Relaxed structures: F-43m GaAs(111)B on R-3m RbErS2(0001)

4 cells of GaAs(111)B on 4 of RbErS2(0001), with [01-1] along [1-210]; the film is strained by +0.1% and +0.1% in the plane and +0.1% along its normal. The learned potential PET-MAD placed the film on the substrate, for up to three pairs of terminations. DFT then relaxed up to 6 Å on each side of the interface, with the rest of the substrate held and the rest of the film rigid, and the same atoms of each slab alone.

The interface (28 As, 12 Er, 28 Ga, 12 Rb and 24 S atoms), relaxed in r2SCAN+rVV10:
104
Lattice="-7.9986 0 0 3.9993 -6.927 0 0 0 60.48" pbc="T T F"
Rb -2.022 -3.477 7.756
Rb -4.022 -0.013 7.756
S -4.001 -4.616 9.84
S -0.007 -4.62 9.819
S -6 -1.153 9.84
S -2.006 -1.156 9.819
Er -2.021 -5.783 11.332
Er 2.01 -5.767 11.298
Er -4.021 -2.319 11.332
Er 0.01 -2.304 11.298
S 0.009 -6.919 12.818
S -1.99 -3.455 12.818
S 1.985 -3.469 12.818
S -0.015 -0.006 12.818
Rb -3.999 -4.618 15.136
Rb 0 -4.618 15.136
Rb -5.999 -1.155 15.136
Rb -2 -1.155 15.136
S -2 -5.772 17.48
S 2 -5.772 17.48
S -3.999 -2.309 17.48
S 0 -2.309 17.48
Er -2 -3.463 18.94
Er 2 -3.463 18.94
Er -3.999 0 18.94
Er 0 0 18.94
S -3.999 -4.618 20.401
S 0 -4.618 20.401
S -5.999 -1.155 20.401
S -2 -1.155 20.401
Rb -2 -5.772 22.744
Rb 2 -5.772 22.744
Rb -3.999 -2.309 22.744
Rb 0 -2.309 22.744
S -1.934 -3.436 25.115
S 1.958 -3.437 25.114
S 0.011 -0.066 25.115
S -3.993 -0.002 25.089
Er -3.988 -4.621 26.497
Er 0.011 -4.679 26.58
Er -5.939 -1.129 26.58
Er -2.056 -1.119 26.564
S -2.011 -5.763 27.941
S 2.026 -5.769 27.938
S -3.987 -2.327 27.938
S 0.027 -2.323 28.297
Rb -0.002 -6.917 30.166
Rb -4.019 -4.595 30.29
Ga 0.124 -2.387 30.523
As -2.002 -5.748 32.674
As 1.89 -5.723 32.677
As -4.076 -2.213 32.678
As -0.044 -2.263 32.91
Ga -4.055 -6.701 33.559
Ga -5.92 -3.489 33.608
Ga -2.202 -3.497 33.565
Ga -0.057 -6.876 33.682
As 3.954 -6.897 36.032
As -2.03 -3.409 36.035
As -0.043 -6.882 36.104
As 1.944 -3.411 36.064
Ga -4.042 -4.573 36.867
Ga -0.043 -4.573 36.867
Ga -6.042 -1.109 36.867
Ga -2.042 -1.109 36.867
As -4.042 -4.573 39.314
As -0.043 -4.573 39.314
As -6.042 -1.109 39.314
As -2.042 -1.109 39.314
Ga -2.042 -5.727 40.13
Ga 1.957 -5.727 40.13
Ga -4.042 -2.264 40.13
Ga -0.043 -2.264 40.13
As -2.042 -5.727 42.578
As 1.957 -5.727 42.578
As -4.042 -2.264 42.578
As -0.043 -2.264 42.578
Ga -0.043 -6.882 43.394
Ga 3.957 -6.882 43.394
Ga -2.042 -3.418 43.394
Ga 1.957 -3.418 43.394
As -0.043 -6.882 45.842
As 3.957 -6.882 45.842
As -2.042 -3.418 45.842
As 1.957 -3.418 45.842
Ga -4.042 -4.573 46.657
Ga -0.043 -4.573 46.657
Ga -6.042 -1.109 46.657
Ga -2.042 -1.109 46.657
As -4.049 -4.57 49.096
As -0.037 -4.569 49.095
As -6.043 -1.116 49.096
As -2.042 -1.111 49.106
Ga -2.043 -5.726 49.88
Ga 1.955 -5.722 49.957
Ga -4.049 -2.267 49.96
Ga -0.038 -2.268 49.961
As -2.044 -5.736 52.377
As 1.957 -5.447 52.439
As -4.294 -2.418 52.442
As 0.211 -2.419 52.443
Ga -2.041 -3.249 52.52
Ga -3.888 -0.052 52.521
Ga -0.195 -0.054 52.522

The strained slab of F-43m GaAs(111)B alone (28 As and 28 Ga atoms), relaxed in r2SCAN+rVV10:
56
Lattice="-7.9986 0 0 3.9993 -6.927 0 0 0 34.56" pbc="T T F"
Ga -6.04 -1.087 6.797
As 1.986 -5.725 7.76
As -2.014 -5.835 8.06
As -4.144 -2.186 8.051
As 0.084 -2.203 8.057
Ga -2.032 -3.402 8.524
Ga 0.127 -6.79 8.908
Ga 3.842 -6.796 8.913
Ga 1.978 -3.582 8.907
As -2.021 -3.414 11.124
As -4.019 -6.878 11.338
As -0.014 -6.877 11.331
As -6.017 -3.421 11.331
Ga -4.015 -4.572 12.092
Ga -0.016 -4.572 12.092
Ga -6.015 -1.108 12.092
Ga -2.016 -1.108 12.092
As -4.015 -4.572 14.539
As -0.016 -4.572 14.539
As -6.015 -1.108 14.539
As -2.016 -1.108 14.539
Ga -2.016 -5.726 15.355
Ga 1.984 -5.726 15.355
Ga -4.015 -2.263 15.355
Ga -0.016 -2.263 15.355
As -2.016 -5.726 17.803
As 1.984 -5.726 17.803
As -4.015 -2.263 17.803
As -0.016 -2.263 17.803
Ga -4.015 -6.881 18.619
Ga -0.016 -6.881 18.619
Ga -6.015 -3.417 18.619
Ga -2.016 -3.417 18.619
As -4.015 -6.881 21.066
As -0.016 -6.881 21.066
As -6.015 -3.417 21.066
As -2.016 -3.417 21.066
Ga -4.015 -4.572 21.882
Ga -0.016 -4.572 21.882
Ga -6.015 -1.108 21.882
Ga -2.016 -1.108 21.882
As -4.022 -4.569 24.321
As -0.01 -4.568 24.32
As -6.016 -1.115 24.321
As -2.015 -1.11 24.331
Ga -2.017 -5.726 25.105
Ga 1.982 -5.721 25.182
Ga -4.022 -2.266 25.185
Ga -0.011 -2.267 25.186
As -2.018 -5.735 27.602
As 1.984 -5.447 27.663
Ga -2.015 -3.248 27.745
As -4.267 -2.417 27.667
As 0.237 -2.418 27.668
Ga -3.861 -0.051 27.746
Ga -0.169 -0.053 27.747

The interface (28 As, 12 Er, 28 Ga, 12 Rb and 24 S atoms), relaxed in r2SCAN+rVV10:
104
Lattice="-7.9986 0 0 3.9993 -6.927 0 0 0 61.44" pbc="T T F"
Rb -2.022 -3.477 6.843
Rb -4.022 -0.013 6.843
S -4.001 -4.616 8.926
S -0.007 -4.62 8.906
S -6 -1.153 8.926
S -2.006 -1.156 8.906
Er -2.021 -5.783 10.419
Er 2.01 -5.767 10.385
Er -4.021 -2.319 10.419
Er 0.01 -2.304 10.385
S 0.009 -6.919 11.905
S -1.99 -3.455 11.905
S 1.985 -3.469 11.905
S -0.015 -0.006 11.905
Rb -3.999 -4.618 14.223
Rb 0 -4.618 14.223
Rb -5.999 -1.155 14.223
Rb -2 -1.155 14.223
S -2 -5.772 16.567
S 2 -5.772 16.567
S -3.999 -2.309 16.567
S 0 -2.309 16.567
Er -2 -3.463 18.027
Er 2 -3.463 18.027
Er -3.999 0 18.027
Er 0 0 18.027
S -3.999 -4.618 19.488
S 0 -4.618 19.488
S -5.999 -1.155 19.488
S -2 -1.155 19.488
Rb -2 -5.772 21.831
Rb 2 -5.772 21.831
Rb -3.999 -2.309 21.831
Rb 0 -2.309 21.831
S -3.99 -6.919 24.163
S -5.989 -3.457 24.163
S -2.01 -3.47 24.16
S -4.009 -0.006 24.159
Er 0.008 -4.609 25.634
Er -1.991 -1.147 25.635
Er -4.017 -4.623 25.673
Er -6.018 -1.161 25.671
S -1.996 -5.763 27.08
S 1.984 -5.777 27.065
S -3.996 -2.299 27.08
S -0.017 -2.314 27.061
Rb -0.002 -6.918 29.291
Rb -1.999 -3.456 29.315
As -1.925 -5.796 32.207
As -4.002 -2.226 32.2
As 0.12 -2.246 32.169
Ga -3.536 -4.343 33.269
Ga -0.358 -4.32 33.298
Ga -1.925 -1.59 33.284
Ga -5.954 -1.119 33.253
As -3.952 -4.58 35.665
As 0.086 -4.585 35.679
As -5.939 -1.109 35.686
As -1.937 -1.088 35.672
Ga -3.921 -6.889 36.489
Ga 0.044 -6.894 36.489
Ga -5.934 -3.397 36.491
Ga -1.934 -3.417 36.484
As -3.945 -6.876 38.94
As 0.054 -6.876 38.94
As -5.945 -3.412 38.94
As -1.945 -3.412 38.94
Ga -1.945 -5.721 39.756
Ga 2.054 -5.721 39.756
Ga -3.945 -2.258 39.756
Ga 0.054 -2.258 39.756
As -1.945 -5.721 42.203
As 2.054 -5.721 42.203
As -3.945 -2.258 42.203
As 0.054 -2.258 42.203
Ga -3.945 -4.567 43.019
Ga 0.054 -4.567 43.019
Ga -5.945 -1.103 43.019
Ga -1.945 -1.103 43.019
As -3.945 -4.567 45.467
As 0.054 -4.567 45.467
As -5.945 -1.103 45.467
As -1.945 -1.103 45.467
Ga -3.945 -6.876 46.283
Ga 0.054 -6.876 46.283
Ga -5.945 -3.412 46.283
Ga -1.945 -3.412 46.283
As -3.945 -6.876 48.73
As 0.054 -6.876 48.73
As -5.945 -3.412 48.73
As -1.945 -3.412 48.73
Ga -1.934 -5.715 49.462
Ga 2.043 -5.714 49.462
Ga 0.054 -2.27 49.462
Ga -3.946 -2.257 49.787
As -1.97 -5.732 51.885
As 2.076 -5.732 51.887
As 0.051 -2.233 51.884
Ga 0.052 -4.569 52.145
As -3.948 -2.257 52.504
Ga -3.947 -4.814 53.027
Ga -6.164 -0.979 53.02
Ga -1.732 -0.977 53.023
As -3.943 -6.878 54.587

The strained slab of F-43m GaAs(111)B alone (28 As and 28 Ga atoms), relaxed in r2SCAN+rVV10:
56
Lattice="-7.9986 0 0 3.9993 -6.927 0 0 0 35.84" pbc="T T F"
As -1.919 -5.806 6.757
As -4.001 -2.225 6.752
As 0.141 -2.238 6.757
Ga -3.476 -4.316 7.828
Ga -0.377 -4.317 7.84
Ga -1.928 -1.633 7.828
Ga -5.931 -1.111 7.837
As -3.965 -4.592 10.216
As 0.105 -4.595 10.224
As -1.933 -1.072 10.216
As -5.933 -1.109 10.263
Ga -3.916 -6.892 11.045
Ga 0.049 -6.895 11.046
Ga -5.929 -3.397 11.046
Ga -1.931 -3.42 11.018
As -3.937 -6.88 13.489
As 0.062 -6.88 13.489
As -5.937 -3.416 13.489
As -1.937 -3.416 13.489
Ga -1.937 -5.725 14.305
Ga 2.062 -5.725 14.305
Ga -3.937 -2.262 14.305
Ga 0.062 -2.262 14.305
As -1.937 -5.725 16.753
As 2.062 -5.725 16.753
As -3.937 -2.262 16.753
As 0.062 -2.262 16.753
Ga -3.937 -4.571 17.569
Ga 0.062 -4.571 17.569
Ga -5.937 -1.107 17.569
Ga -1.937 -1.107 17.569
As -3.937 -4.571 20.017
As 0.062 -4.571 20.017
As -5.937 -1.107 20.017
As -1.937 -1.107 20.017
Ga -3.937 -6.88 20.832
Ga 0.062 -6.88 20.832
Ga -5.937 -3.416 20.832
Ga -1.937 -3.416 20.832
As -3.937 -6.88 23.28
As 0.062 -6.88 23.28
As -5.937 -3.416 23.28
As -1.937 -3.416 23.28
Ga -1.926 -5.719 24.012
Ga 2.051 -5.718 24.012
Ga 0.062 -2.274 24.011
Ga -3.938 -2.261 24.337
As -1.962 -5.736 26.435
As 2.084 -5.737 26.437
As 0.059 -2.237 26.434
Ga 0.06 -4.573 26.694
As -3.94 -2.261 27.053
Ga -3.939 -4.819 27.577
Ga -6.156 -0.983 27.57
Ga -1.723 -0.981 27.573
As -3.935 -6.882 29.137
